Relaxed surfaces of SiLiBO4 (I-4)

Miller indices refer to the conventional cell with roughly a = 4.4 Å, c = 6.8 Å. A slab's termination, or an adsorbate's site, needn't be the most stable one. Unless it was free, the lattice is the bulk crystal's, which may come from another functional.

A (101) slab (4 B, 4 Li, 16 O and 4 Si atoms), relaxed in r2SCAN with the first 10 atoms held:
28
Lattice="4.3905 0 0 -2.1953 4.0593 0 0 0 28.0324" pbc="T T F"
O 1.001 0.415 12.469
Si 0 3.37 12.57
O -0.682 1.988 13.101
B 0 0.747 13.493
O 1.194 3.737 13.616
Li 2.195 2.183 14.416
O 0.682 0.905 14.785
O 3.197 2.1 16.163
Si 0 0.996 16.263
O 1.514 3.673 16.794
Li 0.067 2.577 7.17
O 2.912 1.595 7.352
Si 2.302 1.633 8.801
O 1.077 2.739 8.837
O 1.594 0.257 9.397
B 0.046 3.069 9.799
O -0.956 2.016 9.963
Li 0.011 0.381 10.5
O 0.713 3.265 11.142
B 2.186 2.423 17.164
O 1.181 1.368 17.344
Li -0.115 3.717 17.701
O 2.876 2.604 18.485
Si 2.25 2.695 19.971
O 1.09 3.839 19.955
B 2.084 0.06 20.54
O 1.618 1.333 20.558
O -0.94 3.124 20.968

A (100) slab (5 B, 5 Li, 20 O and 5 Si atoms), relaxed in r2SCAN:
35
Lattice="4.3905 0 0 0 6.829 0 0 0 25.2287" pbc="T T F"
O 0.67 5.622 7.11
O 3.346 0.866 7.618
Li 1.822 4.465 7.772
Si 0.109 6.642 8.126
B 2.447 1.4 8.479
O 1.291 0.77 8.872
O 2.754 2.603 9.083
O 3.736 5.956 9.449
O 1.147 4.412 9.74
Si 2.228 3.411 10.407
B 0.05 5.119 10.396
Li 2.219 6.643 10.485
O 3.497 4.193 11.057
O 0.688 5.949 11.452
O 1.534 2.546 11.594
O 3.2 0.89 11.929
Si 0 0.012 12.614
B 2.195 1.714 12.614
Li 0 3.389 12.614
O 1.191 0.89 13.3
O 2.857 2.546 13.634
O 3.703 5.949 13.777
O 0.894 4.193 14.172
Li 2.171 6.643 14.743
Si 2.163 3.411 14.822
B 4.34 5.119 14.832
O 3.243 4.412 15.488
O 0.655 5.956 15.78
O 1.636 2.603 16.146
O 3.099 0.77 16.357
B 1.944 1.4 16.749
Si 4.282 6.642 17.103
Li 2.569 4.465 17.457
O 1.045 0.866 17.61
O 3.721 5.622 18.119

A (112) slab (5 B, 5 Li, 20 O and 5 Si atoms), relaxed in r2SCAN with the first 14 atoms held:
35
Lattice="4.6149 0 0 0 6.2091 0 0 0 25.6745" pbc="T T F"
O 2.561 1.778 11.624
O 0.193 5.847 11.753
O 4.504 3.467 12.088
O 2.073 4.431 12.16
Li 2.964 0 12.481
Si 2.964 3.105 12.481
B 0.657 4.657 12.481
O 0.472 4.883 13.921
O 2.719 2.742 14.05
O 2.415 0.362 14.385
O 4.6 1.326 14.457
Si 0.876 0 14.778
B 3.183 1.552 14.778
Li 0.876 3.105 14.778
O 2.145 1.648 7.054
O 3.984 3.548 7.489
O 1.574 4.349 7.605
Li 2.275 6.208 7.659
Si 2.49 2.947 7.815
B 0.29 4.301 8.089
O 4.608 4.949 9.282
O 2.304 2.754 9.47
O 2.001 0.349 9.802
O 4.189 1.343 9.879
Si 0.464 0.023 10.188
B 2.757 1.563 10.165
Li 0.551 2.995 10.329
O 2.96 1.824 16.179
O 0.809 5.769 16.363
O 0.337 3.47 16.725
B 1.215 4.515 16.808
O 2.519 4.342 17.163
Si 3.461 2.937 17.289
Li 2.877 0.595 17.845
O 3.442 2.172 18.632
